Relaxed structures from a DFT study of the reaction O-H* + (O)2AlCl* → (O)3Al* + HCl (later ligand exchange; following O-H* + AlCl3 → O-AlCl2* + HCl and then O-H* + O-AlCl2* → (O)2AlCl* + HCl; the grafted Al is bonded to two O and one OH of the surface) on hydroxylated α-Al2O3(0001), with 15.3 bridging OH per nm²

They can include metastable forms and reference structures, such as a clean host or a free molecule. Learned potentials proposed many of the starting structures, and made any amorphous part.

A slab (Al50H18O84), relaxed in r2SCAN+rVV10 with the first 35 atoms held:
152
Lattice="12.5758 0 0 -6.2879 10.891 0 0 0 22.5" pbc="T T F"
Al 0.001 0 6
Al 8.085 1.556 6
Al 3.594 3.112 6
Al -0.897 4.668 6
Al 7.187 6.224 6
Al 2.696 7.78 6
Al -1.796 9.335 6
O 11.002 0.59 6.137
O 1.299 1.069 6.137
O 3.871 1.453 6.137
O 6.511 2.146 6.137
O 9.383 2.625 6.137
O -0.621 3.009 6.137
O 2.019 3.702 6.137
O 4.892 4.181 6.137
O 7.464 4.565 6.137
O -2.472 5.258 6.137
O 0.401 5.737 6.137
O 2.972 6.121 6.137
O 5.612 6.814 6.137
O -4.091 7.293 6.137
O -1.519 7.677 6.137
O 1.121 8.369 6.137
O 3.994 8.848 6.137
O 6.565 9.233 6.137
O -3.37 9.925 6.137
O -0.498 10.404 6.137
O 2.074 10.788 6.137
Al 5.39 1.038 7.002
Al 0.899 2.594 7.002
Al 8.984 4.149 7.002
Al 4.492 5.705 7.002
Al 0.001 7.261 7.002
Al -4.49 8.817 7.002
Al 3.594 10.373 7.002
Al 2.693 0.518 7.285
Al 10.781 2.074 7.284
Al 6.291 3.626 7.28
Al 1.792 5.187 7.28
Al -2.693 6.742 7.283
Al 5.393 8.304 7.281
Al 0.899 9.856 7.283
O 4.273 0.072 8.282
O 6.786 0.568 8.275
O 9.598 0.934 8.276
O -0.216 1.619 8.283
O 2.295 2.111 8.277
O 5.1 2.506 8.294
O 7.869 3.179 8.277
O 10.385 3.673 8.277
O 0.617 4.046 8.276
O 3.381 4.726 8.276
O 5.893 5.232 8.277
O 8.703 5.6 8.277
O -1.107 6.29 8.282
O 1.415 6.78 8.294
O 4.199 7.153 8.277
O 6.96 7.83 8.295
O -3.095 8.336 8.28
O -0.281 8.71 8.28
O 2.476 9.404 8.276
O 4.993 9.892 8.276
O -4.78 10.26 8.281
Al -1.796 9.338 9.148
Al 8.087 1.558 9.153
Al 3.571 3.101 9.172
Al -0.891 4.665 9.156
Al 7.207 6.209 9.17
Al 2.698 7.803 9.172
Al 6.286 10.885 9.171
Al 4.489 5.702 9.497
Al 5.393 1.052 9.619
Al 0.885 2.583 9.618
Al 8.992 4.142 9.615
Al 0.004 7.26 9.619
Al -4.502 8.818 9.619
Al 3.596 10.383 9.615
O 8.357 0.124 10.454
O 11.194 0.47 10.469
O 1.111 0.955 10.467
O 3.876 1.7 10.474
O 6.696 2.046 10.471
O 9.208 2.514 10.459
O -0.625 3.237 10.463
O 2.195 3.579 10.463
O 4.7 4.154 10.524
O 7.476 4.782 10.46
O -2.283 5.152 10.463
O 0.218 5.631 10.474
O 3.031 6.29 10.512
O 5.723 6.665 10.515
O 8.286 7.178 10.472
O -1.523 7.907 10.467
O 1.32 8.245 10.475
O 3.796 8.752 10.457
O 6.558 9.44 10.475
O -3.188 9.816 10.471
O -0.676 10.3 10.452
Al 2.693 0.531 11.404
Al 10.794 2.064 11.391
Al 1.772 5.157 11.426
Al -2.688 6.75 11.382
Al 5.374 8.321 11.446
Al 0.904 9.862 11.388
Al 6.322 3.621 11.459
Al 8.078 1.571 11.721
Al -0.939 4.694 11.733
Al -1.799 9.378 11.712
Al 0.003 0.001 11.764
Al 3.539 3.109 11.775
Al 7.198 6.178 11.768
Al 2.689 7.844 11.775
Al 4.482 5.709 12.181
O 4.087 0.003 12.604
O 6.925 0.454 12.586
O 9.614 1.087 12.561
O -0.422 1.544 12.615
O 2.402 2.002 12.597
O 5.103 2.666 12.596
O 7.684 3.071 12.632
O -2.052 3.553 12.614
O 0.59 4.22 12.587
O 3.17 4.66 12.604
O 6.042 5.096 12.589
O 8.755 5.772 12.56
O -1.325 6.24 12.619
O 1.55 6.679 12.609
H -0.558 6.837 12.642
O 4.216 7.364 12.583
O 6.781 7.728 12.613
H 7.606 8.223 12.586
O -2.982 8.28 12.612
O -0.277 8.88 12.561
O 2.258 9.359 12.632
O 5.145 9.784 12.613
O -4.74 10.549 12.632
H 4.827 0.631 12.661
H 0.345 2.139 12.656
H 8.421 3.696 12.701
H 3.009 9.976 12.674
H -4.335 9.753 12.977
H 7.267 0.198 13.445
H -1.65 3.261 13.436
H -2.618 7.975 13.448
H 9.78 1.331 13.472
H 2.624 1.638 13.456
H 5.291 3.024 13.468
H 0.78 4.443 13.498
H 8.909 5.882 13.497
H 1.921 6.428 13.459
H -0.097 9.121 13.469
H 5.373 9.452 13.484

A slab (Al50H18O84), relaxed in r2SCAN+rVV10 with the first 35 atoms held:
152
Lattice="12.5758 0 0 -6.2879 10.891 0 0 0 22.5" pbc="T T F"
Al 0.001 0 6
Al 8.085 1.556 6
Al 3.594 3.112 6
Al -0.897 4.668 6
Al 7.187 6.224 6
Al 2.696 7.78 6
Al -1.796 9.335 6
O 11.002 0.59 6.137
O 1.299 1.069 6.137
O 3.871 1.453 6.137
O 6.511 2.146 6.137
O 9.383 2.625 6.137
O -0.621 3.009 6.137
O 2.019 3.702 6.137
O 4.892 4.181 6.137
O 7.464 4.565 6.137
O -2.472 5.258 6.137
O 0.401 5.737 6.137
O 2.972 6.121 6.137
O 5.612 6.814 6.137
O -4.091 7.293 6.137
O -1.519 7.677 6.137
O 1.121 8.369 6.137
O 3.994 8.848 6.137
O 6.565 9.233 6.137
O -3.37 9.925 6.137
O -0.498 10.404 6.137
O 2.074 10.788 6.137
Al 5.39 1.038 7.002
Al 0.899 2.594 7.002
Al 8.984 4.149 7.002
Al 4.492 5.705 7.002
Al 0.001 7.261 7.002
Al -4.49 8.817 7.002
Al 3.594 10.373 7.002
Al 2.694 0.516 7.284
Al 10.78 2.074 7.282
Al 6.291 3.627 7.28
Al 1.793 5.188 7.278
Al -2.695 6.744 7.285
Al 5.395 8.302 7.282
Al 0.898 9.855 7.282
O 4.275 0.072 8.283
O 6.786 0.567 8.275
O 9.596 0.936 8.278
O -0.217 1.621 8.285
O 2.294 2.111 8.278
O 5.099 2.505 8.294
O 7.868 3.179 8.277
O 10.385 3.671 8.279
O 0.616 4.043 8.277
O 3.381 4.724 8.276
O 5.895 5.232 8.281
O 8.702 5.598 8.281
O -1.106 6.289 8.278
O 1.417 6.78 8.289
O 4.201 7.153 8.274
O 6.958 7.831 8.299
O -3.095 8.337 8.278
O -0.278 8.712 8.278
O 2.477 9.404 8.276
O 4.991 9.895 8.275
O -4.779 10.264 8.279
Al 8.082 1.561 9.149
Al -0.893 4.669 9.149
Al 3.573 3.099 9.168
Al 7.207 6.211 9.192
Al 2.7 7.8 9.17
Al -1.796 9.335 9.155
Al 6.288 10.883 9.163
Al 4.493 5.703 9.497
Al 5.389 1.045 9.62
Al 0.885 2.584 9.615
Al 8.992 4.151 9.614
Al 0.007 7.261 9.615
Al -4.502 8.815 9.627
Al 3.592 10.38 9.612
O 8.353 0.121 10.453
O 11.184 0.483 10.467
O 1.108 0.962 10.473
O 3.872 1.694 10.477
O 6.691 2.043 10.47
O 9.197 2.519 10.465
O -0.629 3.237 10.473
O 2.195 3.574 10.466
O 4.705 4.149 10.519
O 7.487 4.778 10.476
O -2.278 5.154 10.468
O 0.233 5.625 10.46
O 3.031 6.292 10.503
O 5.72 6.659 10.525
O 8.287 7.176 10.471
O -1.513 7.909 10.451
O 1.325 8.241 10.472
O 3.8 8.753 10.454
O 6.552 9.459 10.467
O -3.184 9.819 10.462
O -0.68 10.3 10.461
Al 2.689 0.508 11.399
Al 10.772 2.075 11.381
Al 1.787 5.158 11.42
Al -2.673 6.775 11.398
Al 5.383 8.321 11.445
Al 0.899 9.847 11.388
Al 6.328 3.63 11.453
Al 12.546 0.026 11.747
Al 8.054 1.541 11.714
Al -0.911 4.706 11.711
Al -1.806 9.369 11.734
Al 3.54 3.105 11.764
Al 7.248 6.197 11.82
Al 2.695 7.838 11.769
Al 4.509 5.714 12.179
O 6.913 0.432 12.588
O 9.607 1.109 12.554
O -0.445 1.569 12.626
O 2.42 1.98 12.626
O 5.102 2.671 12.597
O 10.484 3.612 12.627
O 0.598 4.203 12.587
O 3.188 4.662 12.593
O 6.066 5.099 12.595
O 8.794 5.888 12.645
O -1.28 6.232 12.599
O 1.56 6.669 12.608
H -0.526 6.843 12.633
O 4.218 7.364 12.583
O 6.789 7.769 12.592
O -2.95 8.259 12.571
H 7.543 8.379 12.628
O -0.264 8.87 12.553
O 2.263 9.353 12.629
O 5.12 9.8 12.609
O -4.774 10.437 12.565
O -2.216 10.89 12.624
H 4.815 0.624 12.665
H 0.314 2.176 12.658
O 7.656 3.024 12.652
H 8.458 3.547 12.729
H 3.027 9.953 12.665
H 9.218 5.088 12.963
H 7.253 0.175 13.447
H -2.745 7.903 13.437
H 9.787 1.285 13.476
H 2.795 1.695 13.463
H 5.294 3.046 13.461
H -1.696 3.314 13.451
H 0.755 4.485 13.488
H 1.947 6.421 13.453
H -0.084 9.067 13.471
H 5.359 9.439 13.466
H -4.591 10.606 13.488

A slab (Al50H18O84), relaxed in r2SCAN+rVV10 with the first 35 atoms held:
152
Lattice="12.5758 0 0 -6.2879 10.891 0 0 0 22.5" pbc="T T F"
Al 0.001 0 6
Al 8.085 1.556 6
Al 3.594 3.112 6
Al -0.897 4.668 6
Al 7.187 6.224 6
Al 2.696 7.78 6
Al -1.796 9.335 6
O 11.002 0.59 6.137
O 1.299 1.069 6.137
O 3.871 1.453 6.137
O 6.511 2.146 6.137
O 9.383 2.625 6.137
O -0.621 3.009 6.137
O 2.019 3.702 6.137
O 4.892 4.181 6.137
O 7.464 4.565 6.137
O -2.472 5.258 6.137
O 0.401 5.737 6.137
O 2.972 6.121 6.137
O 5.612 6.814 6.137
O -4.091 7.293 6.137
O -1.519 7.677 6.137
O 1.121 8.369 6.137
O 3.994 8.848 6.137
O 6.565 9.233 6.137
O -3.37 9.925 6.137
O -0.498 10.404 6.137
O 2.074 10.788 6.137
Al 5.39 1.038 7.002
Al 0.899 2.594 7.002
Al 8.984 4.149 7.002
Al 4.492 5.705 7.002
Al 0.001 7.261 7.002
Al -4.49 8.817 7.002
Al 3.594 10.373 7.002
Al 2.694 0.517 7.284
Al 10.78 2.075 7.283
Al 6.291 3.626 7.28
Al 1.792 5.188 7.279
Al -2.693 6.742 7.284
Al 5.393 8.303 7.281
Al 0.898 9.856 7.283
O 4.274 0.072 8.283
O 6.785 0.568 8.277
O 9.596 0.935 8.277
O -0.216 1.618 8.283
O 2.295 2.11 8.278
O 5.099 2.506 8.295
O 7.868 3.18 8.277
O 10.385 3.671 8.277
O 0.618 4.044 8.277
O 3.381 4.725 8.277
O 5.893 5.233 8.279
O 8.704 5.599 8.276
O -1.105 6.288 8.28
O 1.416 6.779 8.294
O 4.198 7.154 8.276
O 6.959 7.831 8.297
O -3.095 8.336 8.278
O -0.279 8.711 8.28
O 2.475 9.405 8.276
O 4.991 9.893 8.275
O -4.779 10.261 8.28
Al 8.084 1.562 9.154
Al 3.572 3.1 9.169
Al -0.892 4.665 9.155
Al 7.209 6.209 9.176
Al 2.697 7.804 9.172
Al -1.795 9.335 9.152
Al 6.286 10.883 9.162
Al 4.49 5.705 9.497
Al 5.392 1.049 9.622
Al 0.885 2.582 9.615
Al 8.99 4.147 9.617
Al 0.005 7.258 9.619
Al -4.503 8.814 9.623
Al 3.589 10.385 9.614
O 8.353 0.128 10.456
O 11.187 0.48 10.468
O 1.114 0.956 10.47
O 3.874 1.694 10.48
O 6.691 2.051 10.473
O 9.203 2.517 10.459
O -0.624 3.231 10.465
O 2.195 3.572 10.467
O 4.7 4.155 10.522
O 7.477 4.79 10.462
O -2.279 5.149 10.464
O 0.223 5.626 10.471
O 3.032 6.288 10.513
O 5.72 6.672 10.519
O 8.29 7.177 10.469
O -1.517 7.9 10.46
O 1.32 8.244 10.475
O 3.793 8.755 10.456
O 6.551 9.453 10.467
O -3.185 9.811 10.465
O -0.684 10.3 10.46
Al 2.692 0.504 11.397
Al 10.781 2.07 11.393
Al 1.775 5.155 11.424
Al -2.68 6.745 11.396
Al 5.369 8.326 11.447
Al 0.898 9.864 11.389
Al 6.325 3.638 11.458
Al 12.553 0.015 11.743
Al 8.067 1.578 11.723
Al -0.931 4.684 11.729
Al -1.811 9.357 11.725
Al 3.537 3.104 11.766
Al 7.209 6.218 11.782
Al 2.683 7.847 11.775
Al 4.482 5.715 12.174
O 6.916 0.459 12.589
O 9.605 1.094 12.564
O -0.423 1.543 12.63
O 2.423 1.97 12.63
O 5.1 2.678 12.601
O 7.678 3.079 12.633
O -2.05 3.55 12.611
O 0.6 4.201 12.585
O 3.174 4.656 12.6
O 6.047 5.117 12.588
O 8.755 5.756 12.568
O -1.305 6.214 12.625
O 1.549 6.673 12.611
H -0.543 6.817 12.646
O 4.208 7.368 12.585
O 6.785 7.772 12.603
O -2.939 8.226 12.6
H 7.528 8.396 12.627
O -0.27 8.88 12.558
O 2.253 9.363 12.633
O 5.119 9.799 12.605
O -4.765 10.418 12.562
O -2.216 10.877 12.624
H 4.823 0.604 12.664
H 0.33 2.156 12.659
H 8.406 3.716 12.705
H 3.009 9.974 12.673
H 7.262 0.199 13.445
H -1.658 3.267 13.441
H -2.583 7.943 13.444
H 9.763 1.346 13.473
H 2.811 1.684 13.461
H 5.289 3.058 13.463
H 0.779 4.451 13.491
H 8.903 5.921 13.498
H 1.932 6.423 13.456
H -0.084 9.102 13.47
H 5.347 9.445 13.468
H -4.596 10.619 13.482
